Relaxed crystal structures

TlCrSe2 (R-3m), relaxed in r2SCAN+rVV10:
{"group": "R-3m", "cell": {"a": 3.779, "c": 22.43}, "sites": [["Cr", "3a", 0, 0, 0], ["Tl", "3b", 0, 0, 0.5], ["Se", "6c", 0, 0, 0.2731]]}

Cr2Se3 (C2/m), relaxed in r2SCAN+rVV10:
{"group": "C2/m", "cell": {"a": 6.303, "b": 10.88, "c": 6.318, "beta": 109.69}, "sites": [["Cr", "2b", 0, 0.5, 0], ["Cr", "2c", 0, 0, 0.5], ["Cr", "4h", 0, 0.3364, 0.5], ["Se", "4i", 0.2623, 0, 0.2602], ["Se", "8j", 0.2473, 0.3381, 0.2604]]}

CrSeI (P42/mmc), relaxed in r2SCAN+rVV10:
{"group": "P4_2/mmc", "cell": {"a": 7.844, "c": 5.074}, "sites": [["Cr", "4j", 0.2429, 0, 0], ["Se", "4l", 0.2128, 0, 0.5], ["I", "4k", 0.2352, 0.5, 0.5]]}

CrSeBr (P42/mmc), relaxed in r2SCAN+rVV10:
{"group": "P4_2/mmc", "cell": {"a": 7.361, "c": 5.078}, "sites": [["Cr", "4j", 0.2566, 0, 0], ["Se", "4l", 0.2261, 0, 0.5], ["Br", "4k", 0.2394, 0.5, 0.5]]}

CrSI (P42/mmc), relaxed in r2SCAN+rVV10:
{"group": "P4_2/mmc", "cell": {"a": 7.771, "c": 4.795}, "sites": [["Cr", "4j", 0.2352, 0, 0], ["S", "4l", 0.2028, 0, 0.5], ["I", "4k", 0.232, 0.5, 0.5]]}

Cr4Se5Br2 (C2/m), relaxed in r2SCAN+rVV10:
{"group": "C2/m", "cell": {"a": 12.354, "b": 3.614, "c": 10.832, "beta": 93.65}, "sites": [["Cr", "4i", 0.1359, 0.5, 0.0654], ["Cr", "4i", 0.2201, 0, 0.3627], ["Se", "2a", 0, 0, 0], ["Se", "4i", 0.2672, 0, 0.1325], ["Se", "4i", 0.3471, 0.5, 0.4264], ["Br", "4i", 0.0754, 0.5, 0.2894]]}

CrSeI (F-43m), relaxed in r2SCAN+rVV10:
{"group": "F-43m", "cell": {"a": 10.89}, "sites": [["Cr", "16e", 0.1152, 0.1152, 0.1152], ["Se", "16e", 0.8874, 0.8874, 0.8874], ["I", "16e", 0.3742, 0.3742, 0.3742]]}

CrTeI (I41md), relaxed in r2SCAN+rVV10:
{"group": "I4_1md", "cell": {"a": 7.98, "c": 11.062}, "sites": [["Cr", "8b", 0, 0.2438, 0], ["Te", "8b", 0, 0.2656, 0.2445], ["I", "8b", 0, 0.2446, 0.745]]}
